Relaxed point defects in In3Ba5Ta3HfO18 (P3m1)

Each is one defect in a periodic cell, named by the atoms that it adds and removes. Nearby atoms may have rearranged, and its site needn't be the most stable one. Unless it was free, the lattice is the bulk crystal's, which may come from another functional.

One In vacancy (Ba15Hf3In8O54Ta9, net moment 1 μB), relaxed in r2SCAN:
89
Lattice="-8.9038 -5.1406 0 8.9038 -5.1406 0 0 0 14.5924" pbc="T T T"
Ta -2.963 -5.147 0.066
Ta 2.986 -5.146 0.073
Ta 0.017 -0.018 0.11
O -2.953 -6.825 0.987
O 2.979 -6.823 1.015
O -7.429 -4.324 1.037
O -4.402 -4.321 1.017
O -1.515 -4.307 0.994
O 1.543 -4.316 1.033
O 4.452 -4.327 1.001
O 0.026 -1.695 1.03
O -1.41 -9.453 1.077
Ba 0.065 -6.968 1.765
Ba -2.884 -1.716 1.858
Ba 2.96 -1.739 1.885
In -2.967 -8.551 2.223
In -5.887 -3.455 2.23
In 0 -3.474 2.223
O -4.316 -7.772 3.749
O -1.657 -7.576 3.744
O -0.178 -5.074 3.741
O 1.676 -7.707 3.75
O 4.326 -7.702 3.767
In 2.955 -5.536 3.813
O -5.889 -4.98 3.815
O 6.005 -4.938 3.824
O -1.361 -2.68 3.753
O 1.344 -2.733 3.812
In -2.393 -5.458 4.069
Ta -5.918 -3.478 5.077
Ta 5.93 -3.453 5.077
Ta 0.013 -3.365 5.077
Ba -5.895 -6.865 5.755
Ba -2.949 -1.761 5.772
Ba 0.099 -6.929 5.861
O -2.971 -6.757 5.942
O -1.533 -4.325 5.962
O 2.978 -6.867 6.071
O 1.58 -9.323 6.202
O -1.568 -9.231 6.242
O 1.301 -4.273 6.225
O -4.543 -4.151 6.249
O 4.545 -4.092 6.239
O -0.103 -1.859 6.235
In -0.002 -10.271 7.257
In -2.963 -5.134 7.314
In 2.968 -5.128 7.277
O -1.412 -6.051 8.541
O 4.517 -6.039 8.547
O 1.542 -0.9 8.544
O 0.044 -8.552 8.619
O -4.458 -6.064 8.571
O 1.489 -6.063 8.596
O 7.404 -5.992 8.602
O -2.883 -3.395 8.596
O 2.959 -3.416 8.614
Ba -5.928 -3.43 8.723
Ba 0.026 -3.425 8.762
Ba 5.953 -3.446 8.767
Ta -2.948 -1.711 9.541
Ta 2.974 -1.722 9.538
Ta 0.02 -6.867 9.552
O -1.318 -7.627 10.931
O -5.929 -5.327 10.908
O 0.01 -5.326 10.919
O 5.936 -5.317 10.926
O -4.275 -2.487 10.912
O -1.617 -2.461 10.949
O 1.639 -2.475 10.926
O 4.298 -2.488 10.938
O 1.339 -7.627 10.958
Ba 2.978 -5.15 10.961
Ba -8.89 -5.143 10.964
Ba -2.958 -5.143 10.97
Hf 0.008 -6.862 12.447
Hf -2.957 -1.712 12.441
Hf 2.97 -1.717 12.438
Ba -2.96 -8.57 13.188
Ba -5.926 -3.432 13.187
Ba 0.008 -3.433 13.189
O 4.361 -5.958 13.339
O -4.376 -5.945 13.348
O -1.563 -5.945 13.339
O -0.002 -8.639 13.411
O -7.499 -5.946 13.358
O 1.554 -5.947 13.378
O 7.483 -5.946 13.402
O -2.974 -3.513 13.357
O 2.969 -3.511 13.372
